Relaxed structures from a DFT study of the reaction Si3H8(g) → SiH(SiH3)2* + H* (dissociative adsorption) at neighbouring atoms of two dimers in one row (bare Ge and bare Ge) on clean Ge(001)-2×1

They can include metastable forms and reference structures, such as a clean host or a free molecule. Learned potentials proposed many of the starting structures, and made any amorphous part.

A slab (Ge112H40Si3), relaxed in r2SCAN+rVV10 with the first 64 atoms held:
155
Lattice="16.001 0 0 0 16.001 0 0 0 27.5" pbc="T T F"
H 2 0.829 6
H 6 0.829 6
H 10.001 0.829 6
H 14.001 0.829 6
H 2 3.171 6
H 6 3.171 6
H 10.001 3.171 6
H 14.001 3.171 6
H 2 4.829 6
H 6 4.829 6
H 10.001 4.829 6
H 14.001 4.829 6
H 2 7.171 6
H 6 7.171 6
H 10.001 7.171 6
H 14.001 7.171 6
H 2 8.83 6
H 6 8.83 6
H 10.001 8.83 6
H 14.001 8.83 6
H 2 11.172 6
H 6 11.172 6
H 10.001 11.172 6
H 14.001 11.172 6
H 2 12.83 6
H 6 12.83 6
H 10.001 12.83 6
H 14.001 12.83 6
H 2 15.172 6
H 6 15.172 6
H 10.001 15.172 6
H 14.001 15.172 6
Ge 2 2 7
Ge 6 2 7
Ge 10.001 2 7
Ge 14.001 2 7
Ge 2 6 7
Ge 6 6 7
Ge 10.001 6 7
Ge 14.001 6 7
Ge 2 10.001 7
Ge 6 10.001 7
Ge 10.001 10.001 7
Ge 14.001 10.001 7
Ge 2 14.001 7
Ge 6 14.001 7
Ge 10.001 14.001 7
Ge 14.001 14.001 7
Ge 0 2 8.414
Ge 4 2 8.414
Ge 8.001 2 8.414
Ge 12.001 2 8.414
Ge 0 6 8.414
Ge 4 6 8.414
Ge 8.001 6 8.414
Ge 12.001 6 8.414
Ge 0 10.001 8.414
Ge 4 10.001 8.414
Ge 8.001 10.001 8.414
Ge 12.001 10.001 8.414
Ge 0 14.001 8.414
Ge 4 14.001 8.414
Ge 8.001 14.001 8.414
Ge 12.001 14.001 8.414
Ge 4.066 0 9.825
Ge 7.991 0 9.825
Ge 12.065 0 9.824
Ge 15.989 0 9.828
Ge 4.014 4 9.826
Ge 7.946 4 9.825
Ge 12.017 3.997 9.822
Ge 15.934 4.001 9.826
Ge 4.061 8 9.822
Ge 7.988 8.001 9.822
Ge 12.06 8 9.822
Ge 15.972 8.001 9.819
Ge 4.015 12 9.825
Ge 7.947 12.001 9.825
Ge 12.018 12.004 9.821
Ge 15.934 12.001 9.825
Ge 2.037 0.001 11.149
Ge 10.035 0.001 11.147
Ge 1.965 4 11.144
Ge 9.981 3.999 11.147
Ge 2.017 8.001 11.125
Ge 10.031 8 11.142
Ge 1.965 12 11.144
Ge 9.982 12.002 11.145
Ge 6.034 0 11.33
Ge 14.031 -0.001 11.333
Ge 5.975 3.999 11.325
Ge 13.966 4.003 11.335
Ge 6.029 8 11.325
Ge 14.022 8 11.333
Ge 5.976 12.003 11.324
Ge 13.967 11.998 11.335
Ge 2.001 2.004 12.542
Ge 10.004 1.998 12.538
Ge 1.981 6.012 12.519
Ge 9.997 5.997 12.521
Ge 1.979 9.989 12.521
Ge 10 10.004 12.52
Ge 1.999 13.998 12.539
Ge 10.003 14.003 12.535
Ge 6.005 2.001 12.789
Ge 13.995 2 12.794
Ge 6.011 5.997 12.783
Ge 13.974 6.004 12.802
Ge 6.012 10.004 12.778
Ge 13.976 9.997 12.8
Ge 6.006 14 12.79
Ge 13.995 14 12.796
Ge 3.922 1.871 14.133
Ge 11.911 1.871 14.139
Ge 0.083 2.126 14.133
Ge 8.087 2.131 14.131
Ge 0.075 5.862 14.126
Ge 8.118 5.88 14.086
Ge 3.901 6.111 14.082
Ge 11.884 6.15 14.144
Ge 11.886 9.849 14.144
Ge 3.902 9.894 14.08
Ge 0.074 10.138 14.128
Ge 8.118 10.117 14.08
Ge 0.084 13.87 14.133
Ge 8.089 13.869 14.13
Ge 3.921 14.133 14.129
Ge 11.909 14.13 14.137
Ge 8.985 0 14.921
Ge 3.011 3.994 14.918
Ge 11.002 4.004 14.903
Ge 0.94 8 14.934
Ge 3.012 12.01 14.916
Ge 11.002 11.994 14.903
Ge 0.989 15.999 14.918
Ge 8.893 8 15.091
H 6.043 8.017 15.238
Ge 3.381 -0.001 15.742
Ge 11.375 -0.001 15.749
Ge 0.619 3.998 15.748
Ge 8.619 4.018 15.717
Ge 3.366 8.004 15.653
Ge 8.618 11.978 15.712
Ge 11.384 8 15.82
Ge 0.622 12 15.752
Si 6.288 8.016 16.698
H 7.907 8.007 16.66
H 5.4 4.971 16.819
H 5.444 11.077 16.819
Si 5.755 6.022 17.809
Si 5.768 10.015 17.807
H 6.91 5.572 18.624
H 6.919 10.443 18.639
H 4.593 6.285 18.693
H 4.591 9.768 18.676

A slab (Ge112H40Si3), relaxed in r2SCAN+rVV10 with the first 64 atoms held:
155
Lattice="16.001 0 0 0 16.001 0 0 0 27.5" pbc="T T F"
H 2 0.829 6
H 6 0.829 6
H 10.001 0.829 6
H 14.001 0.829 6
H 2 3.171 6
H 6 3.171 6
H 10.001 3.171 6
H 14.001 3.171 6
H 2 4.829 6
H 6 4.829 6
H 10.001 4.829 6
H 14.001 4.829 6
H 2 7.171 6
H 6 7.171 6
H 10.001 7.171 6
H 14.001 7.171 6
H 2 8.83 6
H 6 8.83 6
H 10.001 8.83 6
H 14.001 8.83 6
H 2 11.172 6
H 6 11.172 6
H 10.001 11.172 6
H 14.001 11.172 6
H 2 12.83 6
H 6 12.83 6
H 10.001 12.83 6
H 14.001 12.83 6
H 2 15.172 6
H 6 15.172 6
H 10.001 15.172 6
H 14.001 15.172 6
Ge 2 2 7
Ge 6 2 7
Ge 10.001 2 7
Ge 14.001 2 7
Ge 2 6 7
Ge 6 6 7
Ge 10.001 6 7
Ge 14.001 6 7
Ge 2 10.001 7
Ge 6 10.001 7
Ge 10.001 10.001 7
Ge 14.001 10.001 7
Ge 2 14.001 7
Ge 6 14.001 7
Ge 10.001 14.001 7
Ge 14.001 14.001 7
Ge 0 2 8.414
Ge 4 2 8.414
Ge 8.001 2 8.414
Ge 12.001 2 8.414
Ge 0 6 8.414
Ge 4 6 8.414
Ge 8.001 6 8.414
Ge 12.001 6 8.414
Ge 0 10.001 8.414
Ge 4 10.001 8.414
Ge 8.001 10.001 8.414
Ge 12.001 10.001 8.414
Ge 0 14.001 8.414
Ge 4 14.001 8.414
Ge 8.001 14.001 8.414
Ge 12.001 14.001 8.414
Ge 4.065 0 9.825
Ge 7.989 0 9.825
Ge 12.064 0 9.825
Ge 15.99 0 9.826
Ge 4.014 4 9.825
Ge 7.942 4 9.825
Ge 12.015 3.998 9.824
Ge 15.936 4 9.824
Ge 4.062 8 9.823
Ge 7.988 8.001 9.823
Ge 12.061 8 9.823
Ge 15.981 8.001 9.819
Ge 4.014 12.001 9.825
Ge 7.942 12.001 9.825
Ge 12.016 12.002 9.824
Ge 15.936 12.002 9.824
Ge 2.035 0 11.148
Ge 10.033 -0.001 11.149
Ge 1.966 3.997 11.142
Ge 9.975 3.997 11.148
Ge 2.023 8.001 11.132
Ge 10.031 7.999 11.145
Ge 1.966 12.002 11.143
Ge 9.975 12 11.147
Ge 6.034 0 11.332
Ge 14.032 0 11.33
Ge 5.973 4 11.328
Ge 13.97 4.003 11.332
Ge 6.03 8.001 11.327
Ge 14.028 8.001 11.328
Ge 5.973 12.002 11.328
Ge 13.97 12 11.332
Ge 2.002 2.001 12.539
Ge 10.001 1.998 12.54
Ge 1.991 6.004 12.519
Ge 9.995 5.996 12.53
Ge 1.991 9.997 12.522
Ge 9.994 10.001 12.53
Ge 2.002 13.999 12.537
Ge 10.001 13.999 12.537
Ge 6.003 2.002 12.792
Ge 14 2 12.791
Ge 6.002 6 12.786
Ge 13.991 6.005 12.793
Ge 6.002 10.002 12.785
Ge 13.99 9.997 12.792
Ge 6.003 14 12.793
Ge 14.001 14.002 12.793
Ge 3.918 1.875 14.133
Ge 11.915 1.873 14.133
Ge 0.086 2.129 14.131
Ge 8.086 2.132 14.137
Ge 0.086 5.872 14.122
Ge 8.098 5.873 14.106
Ge 3.904 6.127 14.1
Ge 11.902 6.146 14.131
Ge 3.905 9.878 14.102
Ge 11.902 9.86 14.131
Ge 0.084 10.13 14.124
Ge 8.096 10.128 14.106
Ge 0.089 13.872 14.13
Ge 8.09 13.871 14.134
Ge 3.918 14.131 14.133
Ge 11.914 14.133 14.132
Ge 0.988 0 14.919
Ge 8.988 0.002 14.922
Ge 3.016 4.004 14.914
Ge 11.017 4.008 14.903
Ge 0.983 8.001 14.916
Ge 3.015 12.002 14.915
Ge 11.017 11.997 14.903
Ge 8.928 8.002 15.012
Ge 3.38 0.002 15.743
Ge 11.379 0.002 15.745
Ge 0.626 4.005 15.739
Ge 8.634 4.017 15.728
Ge 3.389 8.002 15.704
Ge 0.625 11.998 15.739
Ge 8.633 11.986 15.727
Ge 11.383 8.003 15.777
H 5.662 5.554 16.53
H 5.669 10.449 16.531
H 8.063 8 16.745
Si 5.902 5.999 17.927
Si 5.905 10.004 17.928
Si 7.127 8 17.969
H 4.6 6.228 18.603
H 4.6 9.774 18.6
H 6.661 4.951 18.655
H 6.662 11.049 18.659
H 8.081 7.999 19.112

A slab (Ge112H40Si3), relaxed in r2SCAN+rVV10 with the first 64 atoms held:
155
Lattice="16.001 0 0 0 16.001 0 0 0 27.5" pbc="T T F"
H 2 0.829 6
H 6 0.829 6
H 10.001 0.829 6
H 14.001 0.829 6
H 2 3.171 6
H 6 3.171 6
H 10.001 3.171 6
H 14.001 3.171 6
H 2 4.829 6
H 6 4.829 6
H 10.001 4.829 6
H 14.001 4.829 6
H 2 7.171 6
H 6 7.171 6
H 10.001 7.171 6
H 14.001 7.171 6
H 2 8.83 6
H 6 8.83 6
H 10.001 8.83 6
H 14.001 8.83 6
H 2 11.172 6
H 6 11.172 6
H 10.001 11.172 6
H 14.001 11.172 6
H 2 12.83 6
H 6 12.83 6
H 10.001 12.83 6
H 14.001 12.83 6
H 2 15.172 6
H 6 15.172 6
H 10.001 15.172 6
H 14.001 15.172 6
Ge 2 2 7
Ge 6 2 7
Ge 10.001 2 7
Ge 14.001 2 7
Ge 2 6 7
Ge 6 6 7
Ge 10.001 6 7
Ge 14.001 6 7
Ge 2 10.001 7
Ge 6 10.001 7
Ge 10.001 10.001 7
Ge 14.001 10.001 7
Ge 2 14.001 7
Ge 6 14.001 7
Ge 10.001 14.001 7
Ge 14.001 14.001 7
Ge 0 2 8.414
Ge 4 2 8.414
Ge 8.001 2 8.414
Ge 12.001 2 8.414
Ge 0 6 8.414
Ge 4 6 8.414
Ge 8.001 6 8.414
Ge 12.001 6 8.414
Ge 0 10.001 8.414
Ge 4 10.001 8.414
Ge 8.001 10.001 8.414
Ge 12.001 10.001 8.414
Ge 0 14.001 8.414
Ge 4 14.001 8.414
Ge 8.001 14.001 8.414
Ge 12.001 14.001 8.414
Ge 4.065 0 9.824
Ge 7.989 0 9.825
Ge 12.063 -0.001 9.825
Ge 15.987 0 9.826
Ge 4.013 4 9.826
Ge 7.939 4.001 9.826
Ge 12.012 3.997 9.821
Ge 15.935 4 9.823
Ge 4.063 8 9.823
Ge 7.988 8.001 9.823
Ge 12.062 7.999 9.821
Ge 15.984 8.002 9.823
Ge 4.016 12 9.826
Ge 7.941 12 9.826
Ge 12.018 12.005 9.818
Ge 15.938 12.001 9.824
Ge 2.034 0.003 11.145
Ge 10.032 0.001 11.149
Ge 1.965 4.002 11.144
Ge 9.973 3.999 11.145
Ge 2.03 8.004 11.139
Ge 10.033 8 11.141
Ge 1.968 12 11.146
Ge 9.98 12.006 11.138
Ge 6.032 0 11.332
Ge 5.97 4.002 11.332
Ge 13.966 3.998 11.325
Ge 6.029 8 11.328
Ge 14.027 8 11.327
Ge 5.972 11.997 11.333
Ge 13.969 12.001 11.327
Ge 14.029 15.999 11.331
Ge 1.999 2.004 12.538
Ge 9.999 2 12.539
Ge 1.99 6.006 12.528
Ge 9.99 5.997 12.525
Ge 1.997 9.998 12.537
Ge 10.003 10.01 12.513
Ge 1.998 14.002 12.533
Ge 9.998 14 12.536
Ge 6.001 2.001 12.793
Ge 13.997 1.999 12.789
Ge 5.997 6.003 12.795
Ge 13.982 5.997 12.783
Ge 6.004 9.995 12.795
Ge 13.984 10.002 12.785
Ge 6 13.999 12.793
Ge 13.993 13.999 12.793
Ge 3.915 1.874 14.133
Ge 11.913 1.868 14.133
Ge 0.082 2.126 14.128
Ge 8.086 2.127 14.135
Ge 0.068 5.859 14.116
Ge 8.1 5.87 14.104
Ge 3.9 6.132 14.119
Ge 11.899 6.138 14.123
Ge 3.912 9.871 14.133
Ge 11.899 9.858 14.125
Ge 0.071 10.132 14.119
Ge 8.12 10.124 14.083
Ge 0.082 13.869 14.127
Ge 8.085 13.864 14.134
Ge 3.912 14.131 14.128
Ge 11.906 14.124 14.134
Ge 3.009 4.002 14.917
Ge 11.012 4.002 14.902
Ge 0.946 7.994 14.901
Ge 3.011 12.002 14.915
Ge 11.003 11.99 14.912
Ge 0.983 15.998 14.914
Ge 8.985 15.996 14.921
Ge 8.947 7.997 15.014
Ge 3.374 0 15.742
Ge 0.615 3.999 15.74
Ge 8.63 4.012 15.727
Ge 3.33 7.997 15.725
Ge 0.618 11.996 15.738
Ge 8.612 11.974 15.727
Ge 11.377 15.998 15.744
Ge 11.403 7.996 15.773
H 6.163 8.896 16.194
H 5.597 5.36 16.732
H 8.291 7.94 16.809
Si 6.859 8.241 17.328
Si 5.94 6.171 17.927
H 4.721 6.422 18.736
H 6.937 5.45 18.757
H 8.597 10.276 19.042
H 6.234 10.851 19
Si 7.215 9.744 19.101
H 7.019 9.024 20.385

A slab (Ge112H42Si3), relaxed in r2SCAN+rVV10 with the first 64 atoms held:
157
Lattice="16.001 0 0 0 16.001 0 0 0 27.5" pbc="T T F"
H 2 0.829 6
H 6 0.829 6
H 10.001 0.829 6
H 14.001 0.829 6
H 2 3.171 6
H 6 3.171 6
H 10.001 3.171 6
H 14.001 3.171 6
H 2 4.829 6
H 6 4.829 6
H 10.001 4.829 6
H 14.001 4.829 6
H 2 7.171 6
H 6 7.171 6
H 10.001 7.171 6
H 14.001 7.171 6
H 2 8.83 6
H 6 8.83 6
H 10.001 8.83 6
H 14.001 8.83 6
H 2 11.172 6
H 6 11.172 6
H 10.001 11.172 6
H 14.001 11.172 6
H 2 12.83 6
H 6 12.83 6
H 10.001 12.83 6
H 14.001 12.83 6
H 2 15.172 6
H 6 15.172 6
H 10.001 15.172 6
H 14.001 15.172 6
Ge 2 2 7
Ge 6 2 7
Ge 10.001 2 7
Ge 14.001 2 7
Ge 2 6 7
Ge 6 6 7
Ge 10.001 6 7
Ge 14.001 6 7
Ge 2 10.001 7
Ge 6 10.001 7
Ge 10.001 10.001 7
Ge 14.001 10.001 7
Ge 2 14.001 7
Ge 6 14.001 7
Ge 10.001 14.001 7
Ge 14.001 14.001 7
Ge 0 2 8.414
Ge 4 2 8.414
Ge 8.001 2 8.414
Ge 12.001 2 8.414
Ge 0 6 8.414
Ge 4 6 8.414
Ge 8.001 6 8.414
Ge 12.001 6 8.414
Ge 0 10.001 8.414
Ge 4 10.001 8.414
Ge 8.001 10.001 8.414
Ge 12.001 10.001 8.414
Ge 0 14.001 8.414
Ge 4 14.001 8.414
Ge 8.001 14.001 8.414
Ge 12.001 14.001 8.414
Ge 4.055 0.001 9.821
Ge 7.989 0.005 9.82
Ge 12.064 0.002 9.825
Ge 15.982 0 9.829
Ge 4.019 4 9.827
Ge 7.943 3.999 9.826
Ge 12.014 3.996 9.823
Ge 15.942 3.999 9.822
Ge 4.057 8 9.825
Ge 7.981 7.999 9.818
Ge 12.048 8.002 9.825
Ge 15.981 8 9.825
Ge 4.015 12 9.824
Ge 7.955 12 9.822
Ge 12.023 12.002 9.82
Ge 15.941 12.002 9.823
Ge 10.03 0.005 11.142
Ge 1.971 3.998 11.144
Ge 9.976 4.002 11.149
Ge 2.023 7.997 11.145
Ge 10.014 8.005 11.144
Ge 1.97 11.999 11.144
Ge 9.988 11.997 11.142
Ge 2.027 15.998 11.149
Ge 6.027 0.011 11.315
Ge 5.978 4.007 11.335
Ge 13.973 3.993 11.324
Ge 6.027 7.992 11.326
Ge 14.018 8.009 11.329
Ge 5.984 11.993 11.316
Ge 13.976 12.008 11.332
Ge 14.027 15.991 11.343
Ge 2.001 2 12.536
Ge 10.003 2.001 12.546
Ge 1.997 5.996 12.534
Ge 9.964 6 12.513
Ge 1.998 9.997 12.529
Ge 10.001 10.003 12.512
Ge 2.003 13.997 12.535
Ge 10.049 14.008 12.501
Ge 5.998 2.002 12.79
Ge 14.006 1.998 12.797
Ge 6.015 6.001 12.806
Ge 14.012 5.998 12.774
Ge 6 9.998 12.78
Ge 14.008 10.007 12.796
Ge 5.986 14.005 12.755
Ge 13.996 13.996 12.818
Ge 8.101 13.986 14.031
Ge 3.915 1.87 14.131
Ge 11.922 1.854 14.147
Ge 0.093 2.122 14.135
Ge 8.079 2.147 14.142
Ge 0.085 5.864 14.133
Ge 8.122 5.911 14.119
Ge 11.9 6.025 14.067
Ge 3.916 6.128 14.124
Ge 3.907 9.861 14.097
Ge 8.116 10.005 14.068
Ge 11.88 10.004 14.072
Ge 0.097 10.141 14.142
Ge 0.1 13.855 14.144
Ge 3.915 14.131 14.109
Ge 11.879 14.096 14.123
Ge 9.035 0.05 14.935
Ge 3.016 4.001 14.919
Ge 10.958 3.95 14.939
Ge 0.985 7.999 14.903
Ge 0.999 15.991 14.915
Ge 3.078 11.994 14.963
Ge 8.708 7.976 15.313
Ge 11.204 8.01 15.336
Ge 8.763 12.016 15.335
Ge 11.271 12.032 15.311
Ge 0.624 3.994 15.747
Ge 8.576 4.031 15.739
Ge 3.372 8.004 15.725
Ge 3.392 15.991 15.736
Ge 11.417 15.972 15.744
Ge 0.648 11.997 15.784
H 4.71 12.104 16.722
H 8.197 7.999 16.765
H 11.766 7.985 16.767
H 11.761 11.997 16.771
H 5.68 9.905 16.916
Si 5.661 11.256 17.533
Si 7.827 12.14 17.524
H 7.781 13.566 17.959
H 9.619 9.668 18.314
H 5.099 11.157 18.905
Si 9.174 10.91 18.995
H 10.37 11.71 19.363
H 8.437 10.542 20.231

A slab (Ge112H40Si3), relaxed in r2SCAN+rVV10 with the first 64 atoms held:
155
Lattice="16.001 0 0 0 16.001 0 0 0 27.5" pbc="T T F"
H 2 0.829 6
H 6 0.829 6
H 10.001 0.829 6
H 14.001 0.829 6
H 2 3.171 6
H 6 3.171 6
H 10.001 3.171 6
H 14.001 3.171 6
H 2 4.829 6
H 6 4.829 6
H 10.001 4.829 6
H 14.001 4.829 6
H 2 7.171 6
H 6 7.171 6
H 10.001 7.171 6
H 14.001 7.171 6
H 2 8.83 6
H 6 8.83 6
H 10.001 8.83 6
H 14.001 8.83 6
H 2 11.172 6
H 6 11.172 6
H 10.001 11.172 6
H 14.001 11.172 6
H 2 12.83 6
H 6 12.83 6
H 10.001 12.83 6
H 14.001 12.83 6
H 2 15.172 6
H 6 15.172 6
H 10.001 15.172 6
H 14.001 15.172 6
Ge 2 2 7
Ge 6 2 7
Ge 10.001 2 7
Ge 14.001 2 7
Ge 2 6 7
Ge 6 6 7
Ge 10.001 6 7
Ge 14.001 6 7
Ge 2 10.001 7
Ge 6 10.001 7
Ge 10.001 10.001 7
Ge 14.001 10.001 7
Ge 2 14.001 7
Ge 6 14.001 7
Ge 10.001 14.001 7
Ge 14.001 14.001 7
Ge 0 2 8.414
Ge 4 2 8.414
Ge 8.001 2 8.414
Ge 12.001 2 8.414
Ge 0 6 8.414
Ge 4 6 8.414
Ge 8.001 6 8.414
Ge 12.001 6 8.414
Ge 0 10.001 8.414
Ge 4 10.001 8.414
Ge 8.001 10.001 8.414
Ge 12.001 10.001 8.414
Ge 0 14.001 8.414
Ge 4 14.001 8.414
Ge 8.001 14.001 8.414
Ge 12.001 14.001 8.414
Ge 4.053 0.003 9.816
Ge 7.983 0 9.82
Ge 12.068 0.001 9.82
Ge 15.987 0.002 9.822
Ge 4.016 4.001 9.829
Ge 7.941 3.999 9.829
Ge 12.01 3.995 9.827
Ge 15.935 4 9.825
Ge 4.063 7.999 9.823
Ge 7.992 8.004 9.832
Ge 12.061 8.002 9.826
Ge 15.987 7.999 9.824
Ge 4.012 11.999 9.823
Ge 7.944 12 9.821
Ge 12.024 12.001 9.819
Ge 15.939 12 9.823
Ge 2.027 0.001 11.146
Ge 10.033 0.011 11.134
Ge 1.966 4.002 11.145
Ge 2.031 7.996 11.143
Ge 1.968 11.997 11.144
Ge 9.983 11.979 11.135
Ge 9.971 4.007 11.155
Ge 10.04 7.989 11.162
Ge 6.017 0.019 11.311
Ge 14.033 0.007 11.328
Ge 5.973 4.017 11.336
Ge 13.967 4.005 11.331
Ge 6.026 7.989 11.329
Ge 14.031 7.992 11.328
Ge 5.975 11.989 11.321
Ge 13.973 11.995 11.332
Ge 1.997 2.001 12.535
Ge 10.004 1.993 12.543
Ge 1.996 5.999 12.539
Ge 9.969 5.991 12.548
Ge 1.995 9.996 12.531
Ge 9.974 10.007 12.541
Ge 1.998 13.999 12.529
Ge 10.011 13.994 12.488
Ge 5.955 14.012 12.744
Ge 5.99 2.009 12.786
Ge 13.997 2.004 12.793
Ge 6.024 6.005 12.819
Ge 13.975 5.999 12.8
Ge 5.987 9.992 12.783
Ge 13.999 9.992 12.791
Ge 14.017 14.005 12.782
Ge 8.061 14.016 14.02
Ge 3.908 1.877 14.129
Ge 11.911 1.89 14.141
Ge 0.084 2.13 14.131
Ge 8.069 2.177 14.132
Ge 0.072 5.867 14.125
Ge 8.123 5.952 14.14
Ge 3.917 6.135 14.128
Ge 11.886 6.148 14.136
Ge 11.908 9.797 14.125
Ge 3.903 9.861 14.115
Ge 8.083 9.941 14.09
Ge 0.087 10.127 14.13
Ge 0.096 13.867 14.134
Ge 3.901 14.132 14.121
Ge 11.916 14.161 14.096
Ge 0.99 0.001 14.914
Ge 9.002 0.077 14.93
Ge 3.01 4.01 14.917
Ge 10.987 4.021 14.907
Ge 0.978 7.992 14.911
Ge 3.037 11.993 14.932
Ge 11.186 11.983 14.888
Ge 8.706 12.011 15.269
Ge 8.803 7.973 15.371
Ge 3.382 0.001 15.741
Ge 11.395 0.004 15.746
Ge 0.619 4.002 15.742
Ge 8.608 4.048 15.722
Ge 3.367 8.002 15.74
Ge 11.35 7.984 15.792
Ge 0.627 11.995 15.758
H 8.08 7.997 16.737
H 5.907 9.881 16.945
H 4.95 12.095 16.898
Si 5.896 11.196 17.634
Si 8.049 12.109 17.557
H 8.016 13.537 17.989
H 9.804 9.572 18.196
H 10.977 11.651 18.54
Si 9.685 10.944 18.749
H 5.387 11.024 19.019
H 9.403 10.872 20.205

A slab (Ge112H40Si3), relaxed in r2SCAN+rVV10 with the first 64 atoms held:
155
Lattice="16.001 0 0 0 16.001 0 0 0 27.5" pbc="T T F"
H 2 0.829 6
H 6 0.829 6
H 10.001 0.829 6
H 14.001 0.829 6
H 2 3.171 6
H 6 3.171 6
H 10.001 3.171 6
H 14.001 3.171 6
H 2 4.829 6
H 6 4.829 6
H 10.001 4.829 6
H 14.001 4.829 6
H 2 7.171 6
H 6 7.171 6
H 10.001 7.171 6
H 14.001 7.171 6
H 2 8.83 6
H 6 8.83 6
H 10.001 8.83 6
H 14.001 8.83 6
H 2 11.172 6
H 6 11.172 6
H 10.001 11.172 6
H 14.001 11.172 6
H 2 12.83 6
H 6 12.83 6
H 10.001 12.83 6
H 14.001 12.83 6
H 2 15.172 6
H 6 15.172 6
H 10.001 15.172 6
H 14.001 15.172 6
Ge 2 2 7
Ge 6 2 7
Ge 10.001 2 7
Ge 14.001 2 7
Ge 2 6 7
Ge 6 6 7
Ge 10.001 6 7
Ge 14.001 6 7
Ge 2 10.001 7
Ge 6 10.001 7
Ge 10.001 10.001 7
Ge 14.001 10.001 7
Ge 2 14.001 7
Ge 6 14.001 7
Ge 10.001 14.001 7
Ge 14.001 14.001 7
Ge 0 2 8.414
Ge 4 2 8.414
Ge 8.001 2 8.414
Ge 12.001 2 8.414
Ge 0 6 8.414
Ge 4 6 8.414
Ge 8.001 6 8.414
Ge 12.001 6 8.414
Ge 0 10.001 8.414
Ge 4 10.001 8.414
Ge 8.001 10.001 8.414
Ge 12.001 10.001 8.414
Ge 0 14.001 8.414
Ge 4 14.001 8.414
Ge 8.001 14.001 8.414
Ge 12.001 14.001 8.414
Ge 4.053 0.003 9.816
Ge 7.983 0 9.82
Ge 12.067 0 9.82
Ge 15.987 0.002 9.822
Ge 4.016 4.002 9.829
Ge 7.942 4 9.829
Ge 12.01 3.995 9.827
Ge 15.935 4.001 9.825
Ge 4.063 7.999 9.823
Ge 7.993 8.004 9.833
Ge 12.061 8.002 9.827
Ge 15.987 7.999 9.825
Ge 4.013 11.999 9.823
Ge 7.945 12 9.821
Ge 12.023 12.001 9.819
Ge 15.939 12 9.823
Ge 2.027 0.002 11.145
Ge 10.032 0.01 11.133
Ge 1.966 4.002 11.144
Ge 2.031 7.997 11.143
Ge 1.968 11.998 11.144
Ge 9.983 11.979 11.136
Ge 9.972 4.007 11.156
Ge 10.041 7.99 11.163
Ge 6.018 0.019 11.311
Ge 14.033 0.007 11.328
Ge 5.974 4.017 11.336
Ge 13.966 4.004 11.331
Ge 6.026 7.989 11.329
Ge 14.031 7.993 11.328
Ge 5.975 11.989 11.321
Ge 13.972 11.995 11.332
Ge 1.996 2.001 12.534
Ge 10.003 1.991 12.542
Ge 1.996 6 12.539
Ge 9.97 5.991 12.55
Ge 1.995 9.997 12.531
Ge 9.975 10.008 12.543
Ge 1.997 14 12.528
Ge 10.01 13.994 12.489
Ge 5.956 14.011 12.744
Ge 5.99 2.009 12.786
Ge 13.996 2.003 12.793
Ge 6.024 6.006 12.818
Ge 13.975 5.999 12.799
Ge 5.988 9.992 12.783
Ge 13.998 9.991 12.791
Ge 14.017 14.004 12.781
Ge 8.061 14.012 14.023
Ge 3.908 1.878 14.128
Ge 11.91 1.888 14.14
Ge 0.083 2.13 14.13
Ge 8.069 2.175 14.132
Ge 0.072 5.867 14.125
Ge 8.122 5.952 14.14
Ge 3.917 6.135 14.128
Ge 11.887 6.15 14.138
Ge 11.909 9.798 14.128
Ge 3.904 9.862 14.116
Ge 8.083 9.941 14.091
Ge 0.087 10.127 14.129
Ge 0.095 13.867 14.133
Ge 3.901 14.133 14.119
Ge 11.915 14.159 14.093
Ge 0.989 0.001 14.913
Ge 9 0.075 14.931
Ge 3.011 4.01 14.916
Ge 10.987 4.021 14.904
Ge 0.979 7.992 14.91
Ge 3.038 11.994 14.932
Ge 11.188 11.982 14.894
Ge 8.71 12.008 15.272
Ge 8.801 7.972 15.372
Ge 3.381 0 15.739
Ge 11.394 0.001 15.745
Ge 0.619 4.002 15.741
Ge 8.608 4.047 15.72
Ge 3.368 8.002 15.74
Ge 11.347 7.985 15.796
Ge 0.626 11.995 15.756
H 8.071 7.995 16.733
H 4.951 12.145 16.893
H 5.875 9.918 16.952
Si 5.882 11.237 17.635
Si 8.051 12.111 17.558
H 8.052 13.539 17.992
H 9.714 9.519 18.238
H 10.958 11.56 18.574
Si 9.638 10.902 18.772
H 5.369 11.078 19.02
H 9.332 10.856 20.224
